Relaxed surfaces of Mo3GaSi5 (Fmm2)

Miller indices refer to the conventional cell with roughly a = 4.5 Å, b = 13.7 Å, c = 7.9 Å. A slab's termination, or an adsorbate's site, needn't be the most stable one. Unless it was free, the lattice is the bulk crystal's, which may come from another functional.

A (010) slab (2 Ga, 6 Mo and 10 Si atoms), relaxed in r2SCAN with the first 9 atoms held:
18
Lattice="4.5353 0 0 -2.2676 3.9807 0 0 0 25.9564" pbc="T T F"
Ga 0 2.648 5.946
Mo 0 0.001 6.124
Si 2.268 1.293 6.145
Si 0 1.319 8.303
Si 2.268 2.69 8.291
Mo 2.268 0.018 8.354
Mo 0 0.024 10.538
Si 2.268 1.321 10.566
Si 0 2.673 10.609
Si 0 1.283 12.845
Ga 2.268 2.623 12.846
Mo 0 3.98 12.85
Si 2.268 1.303 15.137
Si 0 2.682 15.104
Mo 0 0.022 15.153
Mo 2.268 0.003 17.31
Si 0 1.31 17.335
Si 2.268 2.688 17.357
